Relaxed structures: P213 RuGe(110) on Fm-3m HfO2(110)

1 cell of RuGe(110) on 2 of HfO2(110), with [001] along [001]; the film is strained by +4.0% and +4.0% in the plane and −2.8% along its normal. The learned potential PET-MAD placed the film on the substrate, for up to three pairs of terminations. DFT then relaxed up to 6 Å on each side of the interface, with the rest of the substrate held and the rest of the film rigid, and the same atoms of each slab alone.

The interface (28 Ge, 22 Hf, 44 O and 28 Ru atoms), relaxed in r2SCAN+rVV10:
122
Lattice="0 5.0379 0 -7.1247 0 0 0 0 56" pbc="T T F"
O -5.343 1.212 6.948
O -1.781 1.212 6.948
O -5.343 3.824 6.945
O -1.781 3.824 6.945
Hf -7.124 5.034 7.203
Hf -3.561 5.034 7.203
Hf -5.342 2.517 8.6
Hf -1.779 2.517 8.6
O -7.124 1.262 8.773
O -3.561 1.262 8.773
O -7.123 3.763 8.771
O -3.56 3.763 8.771
Hf -3.563 0 10.624
Hf -0.001 0 10.624
O -5.343 1.262 10.553
O -1.78 1.262 10.553
O -5.343 3.783 10.552
O -1.781 3.783 10.552
O -3.562 1.26 12.338
O 0 1.26 12.338
Hf -5.343 2.519 12.338
Hf -1.781 2.519 12.338
O -3.562 3.779 12.338
O 0 3.779 12.338
Hf -3.562 0 14.119
Hf 0 0 14.119
O -5.343 1.26 14.119
O -1.781 1.26 14.119
O -5.343 3.779 14.119
O -1.781 3.779 14.119
O -3.562 1.26 15.9
O 0 1.26 15.9
Hf -5.343 2.519 15.9
Hf -1.781 2.519 15.9
O -3.562 3.779 15.9
O 0 3.779 15.9
Hf -3.562 0 17.681
Hf 0 0 17.681
O -5.343 1.26 17.681
O -1.781 1.26 17.681
O -5.343 3.779 17.681
O -1.781 3.779 17.681
O -3.562 1.26 19.463
O 0 1.26 19.463
Hf -5.343 2.519 19.463
Hf -1.781 2.519 19.463
O -3.562 3.779 19.463
O 0 3.779 19.463
O -1.786 1.097 21.12
O -5.34 3.637 21.204
Hf -3.546 5.015 21.235
Hf -0.017 5.026 21.242
O -5.335 1.126 21.342
O -1.786 3.646 21.341
O -0.157 1.345 23.015
Hf -5.345 2.499 23.033
O -3.391 1.344 23.06
O -6.992 3.849 23.068
O -3.706 3.888 23.087
Hf -1.777 2.599 23.161
O -5.343 0.938 24.438
Hf -0.074 0.028 24.759
Hf -3.515 0.072 24.778
O -1.814 3.848 24.776
O -1.765 1.291 25.001
O -5.328 3.496 25.045
Ge -5.388 2.3 26.436
Ge -1.494 1.479 27.013
Ru -6.507 0.281 27.3
Ru -1.925 3.897 27.755
Ru -3.765 1.38 27.856
Ge -4.33 4.095 28.424
Ru -6.419 2.786 28.562
Ge -0.406 4.813 29.394
Ge -2.11 2.36 29.694
Ge -5.014 1.569 30.233
Ru -2.968 0.065 30.335
Ru -0.279 1.407 31.128
Ru -5.667 3.87 31.125
Ru -2.966 2.632 31.964
Ge -0.934 4.081 31.972
Ge -3.936 4.885 32.538
Ge -5.633 2.374 33.058
Ru -6.552 0.111 33.641
Ge -1.447 1.523 33.608
Ru -3.829 1.336 34.455
Ru -2.12 3.841 34.455
Ru -6.528 2.632 35.293
Ge -4.497 4.081 35.301
Ge -0.373 4.885 35.867
Ge -2.07 2.374 36.388
Ge -5.009 1.523 36.938
Ru -2.99 0.111 36.97
Ru -0.266 1.336 37.783
Ru -5.682 3.841 37.784
Ru -2.966 2.632 38.622
Ge -0.934 4.081 38.63
Ge -3.936 4.885 39.197
Ge -5.633 2.374 39.717
Ru -6.552 0.111 40.299
Ge -1.447 1.523 40.267
Ru -3.829 1.336 41.113
Ru -2.12 3.841 41.113
Ru -6.528 2.632 41.951
Ge -4.497 4.081 41.959
Ge -0.373 4.885 42.526
Ge -2.07 2.374 43.046
Ru -2.99 0.111 43.628
Ge -5.009 1.523 43.596
Ru -0.288 1.339 44.434
Ru -5.696 3.865 44.421
Ru -2.959 2.597 45.297
Ge -0.987 4.088 45.305
Ge -3.896 4.874 45.869
Ge -5.726 2.35 46.283
Ru -6.551 0.107 46.921
Ge -1.549 1.563 47.21
Ru -2.131 3.953 47.728
Ru -4.018 1.341 47.75
Ru -6.559 2.603 48.506
Ge -4.479 3.907 48.487
Ge -0.293 4.896 49.146

The strained slab of P213 RuGe(110) alone (28 Ge and 28 Ru atoms), relaxed in r2SCAN+rVV10:
56
Lattice="0 5.0379 0 -7.1247 0 0 0 0 35.84" pbc="T T F"
Ge -5.531 2.201 6.549
Ge -1.445 1.411 7.154
Ru -6.529 0.089 7.293
Ru -3.741 1.428 8.023
Ru -1.906 3.87 7.997
Ge -4.363 4.067 8.455
Ru -6.456 2.637 8.752
Ge -0.235 4.841 9.47
Ge -2.047 2.31 9.84
Ru -2.993 0.031 10.436
Ge -4.95 1.554 10.384
Ru -0.245 1.34 11.29
Ru -5.664 3.829 11.272
Ru -2.955 2.587 12.091
Ge -0.923 4.036 12.1
Ge -3.925 4.841 12.666
Ge -5.622 2.329 13.186
Ge -1.435 1.478 13.736
Ru -6.541 0.067 13.768
Ru -3.817 1.291 14.582
Ru -2.109 3.797 14.582
Ru -6.517 2.587 15.42
Ge -4.486 4.036 15.429
Ge -0.362 4.841 15.995
Ge -2.059 2.329 16.515
Ru -2.978 0.067 17.097
Ge -4.998 1.478 17.065
Ru -0.255 1.291 17.911
Ru -5.671 3.797 17.911
Ru -2.955 2.587 18.749
Ge -0.923 4.036 18.758
Ge -3.925 4.841 19.324
Ge -5.622 2.329 19.844
Ru -6.541 0.067 20.426
Ge -1.435 1.478 20.394
Ru -3.817 1.291 21.24
Ru -2.109 3.797 21.241
Ru -6.517 2.587 22.078
Ge -4.486 4.036 22.087
Ge -0.362 4.841 22.653
Ge -2.059 2.329 23.173
Ge -4.998 1.478 23.723
Ru -2.978 0.067 23.755
Ru -5.684 3.821 24.549
Ru -0.276 1.295 24.561
Ru -2.948 2.553 25.424
Ge -0.975 4.044 25.432
Ge -3.885 4.83 25.996
Ge -5.715 2.306 26.41
Ru -6.54 0.063 27.049
Ge -1.538 1.518 27.338
Ru -4.007 1.297 27.878
Ru -2.119 3.909 27.855
Ru -6.548 2.558 28.633
Ge -4.467 3.862 28.615
Ge -0.281 4.851 29.273
